Crystal record: La2NTe (P4/nmm)

The starting structure is a guess, made by putting other elements into another crystal's structure, and relaxing or resizing it with learned potentials.

How was it computed?
VASP relaxed the cell in r2SCAN, with PBE PAW potentials (N, Te, La), a 520 eV cutoff, Gaussian smearing of 0.1 eV. That geometry also served for the hybrid HSE06 (VASP). A copy was also relaxed with PBEsol (Quantum ESPRESSO) and the machine-learned potential MACE-MPA-0.

Computing times, on virtual CPUs of a shared Intel Xeon server
Method | k-points | One run
r2SCAN (VASP) | 8×8×4 | not given
PBEsol (Quantum ESPRESSO) | 8×8×4 | 2.5 min on 8 CPUs
r2SCAN+D3(BJ) (VASP) | 8×8×4 | not given
rMS-RPBEl (VASP) | 8×8×4 | not given
HSE06 (VASP) | 8×8×4 | not given
MACE-MPA-0 | n/a | under 1 s on 1 CPU
One run is the wall time to compute the 8-atom cell from scratch, at fixed geometry with those k-points, plus any analysis of its bands, orbitals and charges, which differs between methods. HSE06 (VASP) takes its exact exchange from every second k-point along each axis.

HSE06 tends to make a metal's bands too wide and its moments too large, so a GGA is often nearer to measurement. The density of states is a broadened average over interpolated bands, and can be 20% or more from the value at the Fermi level itself.

What does the calculation predict?
Property | Method and value
Formation energy (eV/atom) | r2SCAN gives −1.759, PBEsol gives −1.548, MACE-MPA-0 gives −1.546
Volume per atom (Å³) | r2SCAN gives 26.69, PBEsol gives 25.57, MACE-MPA-0 gives 27.05
Density of states at E_F (states/eV per atom) | r2SCAN gives 0.46, HSE06 gives 0.37, PBEsol gives 0.46

It has no band gap in r2SCAN, and the states at the Fermi level are mainly La d. It has none in HSE06 either. r2SCAN in the program GPAW has no result, as it didn't converge within the allowed steps.

What is known of its stability?
At 0 K, MACE-MPA-0 finds almost no stiffness against one strain.

Where are the atoms?
The crystal is tetragonal (P4/nmm). Its primitive cell in extended XYZ format, in Å:
8
Lattice="4.749 0 0 0 4.749 0 0 0 9.4674" pbc="T T T"
N 2.374 0 0.878
N 0 2.374 8.59
Te 2.374 0 6.601
Te 0 2.374 2.866
La 0 0 0
La 2.374 2.374 0
La 2.374 0 3.136
La 0 2.374 6.331